Relaxed structures from a DFT study of TiI adsorbed on N/Ti-terminated TiN(100)

They can include metastable forms and reference structures, such as a clean host or a free molecule. Learned potentials proposed many of the starting structures, and made any amorphous part.

A slab (IN48Ti49), relaxed in rev-vdW-DF2 with the first 48 atoms held:
98
Lattice="10.7848 0 0 -4.148 9.9552 0 0 0 25" pbc="T T F"
N 0.01 0 6
Ti 2.084 0.415 6
N 4.158 0.83 6
Ti 6.232 1.244 6
N 8.306 1.659 6
Ti -0.405 2.074 6
N 1.669 2.489 6
Ti 3.743 2.904 6
N 5.817 3.318 6
Ti 7.891 3.733 6
N -0.82 4.148 6
Ti 1.254 4.563 6
N 3.328 4.978 6
Ti 5.402 5.392 6
N 7.476 5.807 6
Ti -1.234 6.222 6
N 0.84 6.637 6
Ti 2.914 7.052 6
N 4.988 7.466 6
Ti 7.062 7.881 6
N -1.649 8.296 6
Ti 0.425 8.711 6
N 2.499 9.126 6
Ti 4.573 9.54 6
Ti 0.01 0 8.115
N 2.084 0.415 8.115
Ti 4.158 0.83 8.115
N 6.232 1.244 8.115
Ti 8.306 1.659 8.115
N -0.405 2.074 8.115
Ti 1.669 2.489 8.115
N 3.743 2.904 8.115
Ti 5.817 3.318 8.115
N 7.891 3.733 8.115
Ti -0.82 4.148 8.115
N 1.254 4.563 8.115
Ti 3.328 4.978 8.115
N 5.402 5.392 8.115
Ti 7.476 5.807 8.115
N -1.234 6.222 8.115
Ti 0.84 6.637 8.115
N 2.914 7.052 8.115
Ti 4.988 7.466 8.115
N 7.062 7.881 8.115
Ti -1.649 8.296 8.115
N 0.425 8.711 8.115
Ti 2.499 9.126 8.115
N 4.573 9.54 8.115
Ti 2.088 0.434 10.206
N 4.156 0.831 10.239
Ti 6.225 1.24 10.206
N 8.296 1.665 10.222
Ti 3.709 2.897 10.227
N 5.801 3.325 10.236
Ti 7.897 3.737 10.203
Ti 1.246 4.535 10.23
N 3.322 4.981 10.244
Ti 5.396 5.409 10.215
N 7.476 5.804 10.233
Ti -1.228 6.198 10.215
N 0.847 6.632 10.242
Ti 2.925 7.068 10.224
Ti 7.059 7.87 10.201
N -1.635 8.287 10.233
Ti 0.445 8.716 10.215
N -4.128 9.947 10.204
Ti -0.409 2.06 10.299
N 1.659 2.48 10.268
N -0.822 4.136 10.257
N 4.991 7.478 10.262
N 2.509 9.134 10.264
Ti 4.587 9.563 10.31
Ti 4.153 0.828 12.233
Ti 8.135 1.759 12.248
Ti 5.756 3.352 12.225
Ti 3.309 4.987 12.238
Ti 7.473 5.803 12.225
Ti 0.859 6.628 12.233
Ti -1.591 8.253 12.221
Ti -3.978 9.813 12.219
N 2.124 0.379 12.349
Ti 1.694 2.495 12.335
Ti -0.825 4.194 12.263
Ti 4.989 7.441 12.266
Ti 2.475 9.121 12.27
N 6.184 1.262 12.382
N -0.459 2.009 12.411
N 3.727 2.908 12.388
N 7.851 3.763 12.361
N 1.242 4.558 12.384
N 5.39 5.405 12.382
N -1.224 6.209 12.383
N 2.923 7.066 12.401
N 7.1 7.832 12.377
N 0.444 8.706 12.382
N 4.637 9.625 12.555
Ti 9.757 0.999 14.014
I 0.932 2.345 15.438

A slab (IN48Ti49, net moment 1.4 μB), relaxed in rev-vdW-DF2 with the first 48 atoms held:
98
Lattice="10.7848 0 0 -4.148 9.9552 0 0 0 25" pbc="T T F"
N 0.01 0 6
Ti 2.084 0.415 6
N 4.158 0.83 6
Ti 6.232 1.244 6
N 8.306 1.659 6
Ti -0.405 2.074 6
N 1.669 2.489 6
Ti 3.743 2.904 6
N 5.817 3.318 6
Ti 7.891 3.733 6
N -0.82 4.148 6
Ti 1.254 4.563 6
N 3.328 4.978 6
Ti 5.402 5.392 6
N 7.476 5.807 6
Ti -1.234 6.222 6
N 0.84 6.637 6
Ti 2.914 7.052 6
N 4.988 7.466 6
Ti 7.062 7.881 6
N -1.649 8.296 6
Ti 0.425 8.711 6
N 2.499 9.126 6
Ti 4.573 9.54 6
Ti 0.01 0 8.115
N 2.084 0.415 8.115
Ti 4.158 0.83 8.115
N 6.232 1.244 8.115
Ti 8.306 1.659 8.115
N -0.405 2.074 8.115
Ti 1.669 2.489 8.115
N 3.743 2.904 8.115
Ti 5.817 3.318 8.115
N 7.891 3.733 8.115
Ti -0.82 4.148 8.115
N 1.254 4.563 8.115
Ti 3.328 4.978 8.115
N 5.402 5.392 8.115
Ti 7.476 5.807 8.115
N -1.234 6.222 8.115
Ti 0.84 6.637 8.115
N 2.914 7.052 8.115
Ti 4.988 7.466 8.115
N 7.062 7.881 8.115
Ti -1.649 8.296 8.115
N 0.425 8.711 8.115
Ti 2.499 9.126 8.115
N 4.573 9.54 8.115
Ti 6.223 1.24 10.219
N 8.308 1.661 10.243
Ti -0.383 2.064 10.234
Ti 3.729 2.886 10.229
N 5.816 3.318 10.241
Ti 7.895 3.731 10.213
N -0.82 4.146 10.243
Ti 1.256 4.543 10.225
N 3.329 4.977 10.241
Ti 5.403 5.391 10.211
N 7.476 5.805 10.239
Ti -1.236 6.228 10.215
N 0.841 6.636 10.239
Ti 2.912 7.055 10.21
N 4.987 7.465 10.239
Ti 7.071 7.893 10.226
Ti 0.407 8.726 10.227
N 2.498 9.124 10.241
Ti 4.581 9.543 10.219
N 0.012 0.001 10.252
Ti 2.083 0.422 10.32
N 4.156 0.829 10.251
N 1.668 2.486 10.253
N -1.648 8.299 10.25
Ti 8.297 1.672 12.235
Ti 5.82 3.334 12.233
Ti -0.836 4.152 12.235
Ti 3.342 4.986 12.233
Ti 7.461 5.797 12.232
Ti 0.858 6.632 12.229
Ti 4.986 7.449 12.232
Ti 2.506 9.111 12.233
Ti 4.239 0.846 12.298
Ti 1.652 2.577 12.332
Ti -1.632 8.204 12.29
Ti 6.567 9.936 12.298
N 2.085 0.408 12.374
N 6.241 1.247 12.392
N -0.428 2.084 12.361
N 3.76 2.925 12.359
N 7.889 3.732 12.379
N 1.25 4.594 12.354
N 5.403 5.391 12.382
N -1.234 6.21 12.391
N 2.915 7.051 12.378
N 7.046 7.855 12.37
N 0.447 8.696 12.37
N 4.565 9.535 12.392
Ti 2.086 0.43 14.241
I 1.6 2.785 15.453

A slab (IN48Ti49, net moment 1.5 μB), relaxed in rev-vdW-DF2 with the first 48 atoms held:
98
Lattice="10.7848 0 0 -4.148 9.9552 0 0 0 25" pbc="T T F"
N 0.01 0 6
Ti 2.084 0.415 6
N 4.158 0.83 6
Ti 6.232 1.244 6
N 8.306 1.659 6
Ti -0.405 2.074 6
N 1.669 2.489 6
Ti 3.743 2.904 6
N 5.817 3.318 6
Ti 7.891 3.733 6
N -0.82 4.148 6
Ti 1.254 4.563 6
N 3.328 4.978 6
Ti 5.402 5.392 6
N 7.476 5.807 6
Ti -1.234 6.222 6
N 0.84 6.637 6
Ti 2.914 7.052 6
N 4.988 7.466 6
Ti 7.062 7.881 6
N -1.649 8.296 6
Ti 0.425 8.711 6
N 2.499 9.126 6
Ti 4.573 9.54 6
Ti 0.01 0 8.115
N 2.084 0.415 8.115
Ti 4.158 0.83 8.115
N 6.232 1.244 8.115
Ti 8.306 1.659 8.115
N -0.405 2.074 8.115
Ti 1.669 2.489 8.115
N 3.743 2.904 8.115
Ti 5.817 3.318 8.115
N 7.891 3.733 8.115
Ti -0.82 4.148 8.115
N 1.254 4.563 8.115
Ti 3.328 4.978 8.115
N 5.402 5.392 8.115
Ti 7.476 5.807 8.115
N -1.234 6.222 8.115
Ti 0.84 6.637 8.115
N 2.914 7.052 8.115
Ti 4.988 7.466 8.115
N 7.062 7.881 8.115
Ti -1.649 8.296 8.115
N 0.425 8.711 8.115
Ti 2.499 9.126 8.115
N 4.573 9.54 8.115
Ti 6.227 1.242 10.218
N 8.307 1.661 10.243
Ti -0.391 2.065 10.23
Ti 3.736 2.892 10.226
N 5.817 3.319 10.24
Ti 7.892 3.732 10.214
N -0.821 4.147 10.243
Ti 1.255 4.557 10.217
N 3.329 4.978 10.24
Ti 5.402 5.392 10.211
N 7.476 5.807 10.24
Ti -1.235 6.228 10.218
N 0.841 6.638 10.243
Ti 2.912 7.052 10.214
N 4.987 7.465 10.24
Ti 7.069 7.893 10.226
Ti 0.411 8.72 10.23
N 2.498 9.124 10.243
Ti 4.578 9.543 10.218
N 0.01 0.001 10.251
Ti 2.084 0.415 10.311
N 4.158 0.828 10.251
N 1.668 2.488 10.251
N -1.648 8.297 10.251
Ti 8.3 1.672 12.236
Ti 5.818 3.333 12.234
Ti -0.834 4.149 12.236
Ti 3.341 4.984 12.234
Ti 7.464 5.801 12.234
Ti 0.854 6.636 12.236
Ti 4.987 7.452 12.234
Ti 2.505 9.113 12.236
Ti 4.228 0.844 12.287
Ti 1.656 2.559 12.288
Ti -1.636 8.225 12.287
Ti 6.576 9.941 12.288
N 2.084 0.414 12.367
N 6.238 1.247 12.386
N -0.426 2.088 12.372
N 3.758 2.926 12.371
N 7.89 3.734 12.378
N 1.254 4.57 12.386
N 5.402 5.392 12.381
N -1.234 6.215 12.386
N 2.915 7.051 12.378
N 7.047 7.859 12.371
N 0.445 8.697 12.373
N 4.566 9.538 12.386
Ti 2.078 0.426 14.29
I 2.039 0.522 16.912

A slab (IN48Ti49), relaxed in rev-vdW-DF2 with the first 48 atoms held:
98
Lattice="10.7848 0 0 -4.148 9.9552 0 0 0 25" pbc="T T F"
N 0.01 0 6
Ti 2.084 0.415 6
N 4.158 0.83 6
Ti 6.232 1.244 6
N 8.306 1.659 6
Ti -0.405 2.074 6
N 1.669 2.489 6
Ti 3.743 2.904 6
N 5.817 3.318 6
Ti 7.891 3.733 6
N -0.82 4.148 6
Ti 1.254 4.563 6
N 3.328 4.978 6
Ti 5.402 5.392 6
N 7.476 5.807 6
Ti -1.234 6.222 6
N 0.84 6.637 6
Ti 2.914 7.052 6
N 4.988 7.466 6
Ti 7.062 7.881 6
N -1.649 8.296 6
Ti 0.425 8.711 6
N 2.499 9.126 6
Ti 4.573 9.54 6
Ti 0.01 0 8.115
N 2.084 0.415 8.115
Ti 4.158 0.83 8.115
N 6.232 1.244 8.115
Ti 8.306 1.659 8.115
N -0.405 2.074 8.115
Ti 1.669 2.489 8.115
N 3.743 2.904 8.115
Ti 5.817 3.318 8.115
N 7.891 3.733 8.115
Ti -0.82 4.148 8.115
N 1.254 4.563 8.115
Ti 3.328 4.978 8.115
N 5.402 5.392 8.115
Ti 7.476 5.807 8.115
N -1.234 6.222 8.115
Ti 0.84 6.637 8.115
N 2.914 7.052 8.115
Ti 4.988 7.466 8.115
N 7.062 7.881 8.115
Ti -1.649 8.296 8.115
N 0.425 8.711 8.115
Ti 2.499 9.126 8.115
N 4.573 9.54 8.115
Ti 2.074 0.4 10.223
N 4.152 0.834 10.241
Ti 6.225 1.265 10.215
N 8.306 1.659 10.235
Ti -0.398 2.054 10.214
N 1.676 2.485 10.241
Ti 3.754 2.919 10.224
Ti 7.889 3.728 10.201
N -0.804 4.138 10.233
Ti 1.276 4.564 10.215
N 7.485 5.802 10.216
Ti -1.229 6.226 10.202
N 0.84 6.637 10.235
Ti 2.909 7.047 10.201
N 4.98 7.472 10.215
Ti 0.404 8.71 10.214
N 2.484 9.136 10.233
Ti 4.575 9.547 10.201
N 5.822 3.331 10.26
N 3.339 4.987 10.26
Ti 5.416 5.412 10.307
Ti 7.048 7.861 10.309
N -1.659 8.287 10.261
N -4.142 9.943 10.261
Ti 4.14 0.842 12.234
Ti 8.307 1.66 12.227
Ti 1.688 2.477 12.234
Ti -0.754 4.105 12.224
Ti 7.669 5.682 12.234
Ti 0.84 6.638 12.227
Ti 4.798 7.596 12.233
Ti 2.434 9.169 12.224
Ti 0.009 0.035 12.264
Ti 5.819 3.281 12.265
Ti 3.294 4.965 12.265
Ti -1.616 8.308 12.264
N 2.075 0.401 12.399
N 6.221 1.261 12.381
N -0.392 2.058 12.381
N 3.753 2.918 12.399
N 7.932 3.697 12.369
N 1.274 4.558 12.381
N -1.183 6.2 12.372
N 2.865 7.075 12.369
N 0.406 8.716 12.381
N 4.533 9.579 12.371
N 5.448 5.461 12.529
N 7.016 7.813 12.54
Ti 6.212 6.613 14.015
I 5.947 6.307 16.624

A slab (IN48Ti49), relaxed in rev-vdW-DF2 with the first 48 atoms held:
98
Lattice="10.7848 0 0 -4.148 9.9552 0 0 0 25" pbc="T T F"
N 0.01 0 6
Ti 2.084 0.415 6
N 4.158 0.83 6
Ti 6.232 1.244 6
N 8.306 1.659 6
Ti -0.405 2.074 6
N 1.669 2.489 6
Ti 3.743 2.904 6
N 5.817 3.318 6
Ti 7.891 3.733 6
N -0.82 4.148 6
Ti 1.254 4.563 6
N 3.328 4.978 6
Ti 5.402 5.392 6
N 7.476 5.807 6
Ti -1.234 6.222 6
N 0.84 6.637 6
Ti 2.914 7.052 6
N 4.988 7.466 6
Ti 7.062 7.881 6
N -1.649 8.296 6
Ti 0.425 8.711 6
N 2.499 9.126 6
Ti 4.573 9.54 6
Ti 0.01 0 8.115
N 2.084 0.415 8.115
Ti 4.158 0.83 8.115
N 6.232 1.244 8.115
Ti 8.306 1.659 8.115
N -0.405 2.074 8.115
Ti 1.669 2.489 8.115
N 3.743 2.904 8.115
Ti 5.817 3.318 8.115
N 7.891 3.733 8.115
Ti -0.82 4.148 8.115
N 1.254 4.563 8.115
Ti 3.328 4.978 8.115
N 5.402 5.392 8.115
Ti 7.476 5.807 8.115
N -1.234 6.222 8.115
Ti 0.84 6.637 8.115
N 2.914 7.052 8.115
Ti 4.988 7.466 8.115
N 7.062 7.881 8.115
Ti -1.649 8.296 8.115
N 0.425 8.711 8.115
Ti 2.499 9.126 8.115
N 4.573 9.54 8.115
N 0.005 0.01 10.237
Ti 2.077 0.42 10.202
N 4.152 0.822 10.23
Ti 6.234 1.239 10.205
Ti -0.426 2.089 10.228
N 1.658 2.49 10.237
Ti 3.737 2.904 10.205
N 5.813 3.312 10.216
Ti 1.254 4.563 10.227
N 7.481 5.814 10.216
Ti -1.229 6.222 10.205
N 0.851 6.636 10.237
Ti 2.935 7.038 10.227
Ti 7.06 7.887 10.205
N -1.644 8.305 10.23
Ti 0.431 8.707 10.202
N 2.504 9.116 10.237
Ti 4.573 9.541 10.227
N 8.299 1.664 10.261
Ti 7.867 3.75 10.309
N -0.827 4.153 10.261
N 3.336 4.973 10.262
Ti 5.429 5.375 10.311
N 4.995 7.462 10.262
Ti 0.019 0.015 12.232
Ti 4.126 0.781 12.22
Ti 1.66 2.476 12.232
Ti 5.688 3.131 12.236
Ti 7.6 6 12.236
Ti 0.849 6.651 12.231
Ti -1.617 8.345 12.22
Ti 2.49 9.112 12.231
Ti 8.312 1.615 12.265
Ti -0.775 4.16 12.265
Ti 3.289 4.968 12.264
Ti 4.982 7.507 12.264
N 2.075 0.421 12.375
N 6.213 1.189 12.367
N -0.427 2.09 12.395
N 3.697 2.865 12.371
N 1.255 4.564 12.39
N -1.19 6.261 12.367
N 2.936 7.037 12.396
N 7.08 7.939 12.371
N 0.434 8.705 12.375
N 4.573 9.54 12.39
N 7.824 3.779 12.518
N 5.472 5.346 12.536
Ti 6.689 4.535 14.013
I 7.222 4.175 16.575
